Relaxed structures: Ti2GaAs3

In Ti2GaAs3, one As atom in 12 (next to 3 Ga and 3 Ti) was replaced by P or Ge. All runs used one cell of 24 atoms, in which the atoms and the lattice relaxed.

Ti2GaAs3 (P-6m2), relaxed in r2SCAN (VASP):
{"group": "P-6m2", "cell": {"a": 3.621, "c": 10.265}, "sites": [["As", "1e", "2/3", "1/3", 0], ["As", "2g", 0, 0, 0.2985], ["Ga", "1d", "1/3", "2/3", 0.5], ["Ti", "2h", "1/3", "2/3", 0.1552]]}

Ti2GaAs3 (P-6m2), relaxed in PBEsol (VASP):
{"group": "P-6m2", "cell": {"a": 3.575, "c": 9.687}, "sites": [["As", "1c", "1/3", "2/3", 0], ["As", "2g", 0, 0, 0.3188], ["Ga", "1f", "2/3", "1/3", 0.5], ["Ti", "2i", "2/3", "1/3", 0.163]]}

P substituting for As (next to 3 Ga and 3 Ti) in Ti2GaAs3 (P-6m2), 1 in 12, relaxed in r2SCAN (VASP):
{"group": "P3m1", "cell": {"a": 7.279, "c": 9.581}, "sites": [["As", "1a", 0, 0, 0.6852], ["As", "1b", "1/3", "2/3", 0.0057], ["As", "3d", 0.0078, 0.5039, 0.6799], ["As", "3d", 0.3358, 0.1679, 0.9994], ["As", "3d", 0.5005, 0.0009, 0.3194], ["Ga", "1c", "2/3", "1/3", 0.5009], ["Ga", "3d", 0.1587, 0.3173, 0.4958], ["P", "1a", 0, 0, 0.3116], ["Ti", "1c", "2/3", "1/3", 0.1663], ["Ti", "1c", "2/3", "1/3", 0.8278], ["Ti", "3d", 0.1613, 0.3226, 0.1677], ["Ti", "3d", 0.1678, 0.3356, 0.8387]]}

P substituting for As (next to 3 Ga and 3 Ti) in Ti2GaAs3 (P-6m2), 1 in 12, relaxed in PBEsol (VASP):
{"group": "P3m1", "cell": {"a": 7.148, "c": 9.571}, "sites": [["As", "1a", 0, 0, 0.6829], ["As", "1b", "1/3", "2/3", 0.0052], ["As", "3d", 0.0089, 0.5045, 0.6773], ["As", "3d", 0.3361, 0.1681, 0.9996], ["As", "3d", 0.5006, 0.0012, 0.3226], ["Ga", "1c", "2/3", "1/3", 0.5046], ["Ga", "3d", 0.1574, 0.3149, 0.4942], ["P", "1a", 0, 0, 0.3132], ["Ti", "1c", "2/3", "1/3", 0.1663], ["Ti", "1c", "2/3", "1/3", 0.8287], ["Ti", "3d", 0.1622, 0.3245, 0.1671], ["Ti", "3d", 0.1677, 0.3353, 0.8389]]}

Ge substituting for As (next to 3 Ga and 3 Ti) in Ti2GaAs3 (P-6m2), 1 in 12, relaxed in r2SCAN (VASP):
{"group": "P3m1", "cell": {"a": 7.526, "c": 8.985}, "sites": [["As", "1a", 0, 0, 0.7114], ["As", "1b", "1/3", "2/3", 0.0201], ["As", "3d", 0.0159, 0.5079, 0.2963], ["As", "3d", 0.3312, 0.1656, 0.9936], ["As", "3d", 0.5036, 0.0072, 0.6631], ["Ga", "1c", "2/3", "1/3", 0.4877], ["Ga", "3d", 0.17, 0.3399, 0.5032], ["Ge", "1a", 0, 0, 0.3731], ["Ti", "1c", "2/3", "1/3", 0.1807], ["Ti", "1c", "2/3", "1/3", 0.8383], ["Ti", "3d", 0.1453, 0.2906, 0.1761], ["Ti", "3d", 0.1802, 0.3604, 0.8306]]}

Ge substituting for As (next to 3 Ga and 3 Ti) in Ti2GaAs3 (P-6m2), 1 in 12, relaxed in PBEsol (VASP):
{"group": "P3m1", "cell": {"a": 7.432, "c": 8.949}, "sites": [["As", "1a", 0, 0, 0.7189], ["As", "1b", "1/3", "2/3", 0.0269], ["As", "3d", 0.0174, 0.5087, 0.2968], ["As", "3d", 0.3294, 0.1647, 0.9917], ["As", "3d", 0.5054, 0.0108, 0.6619], ["Ga", "1c", "2/3", "1/3", 0.4804], ["Ga", "3d", 0.1694, 0.3388, 0.5052], ["Ge", "1a", 0, 0, 0.3746], ["Ti", "1c", "2/3", "1/3", 0.1768], ["Ti", "1c", "2/3", "1/3", 0.8386], ["Ti", "3d", 0.1433, 0.2866, 0.1751], ["Ti", "3d", 0.1842, 0.3684, 0.8306]]}
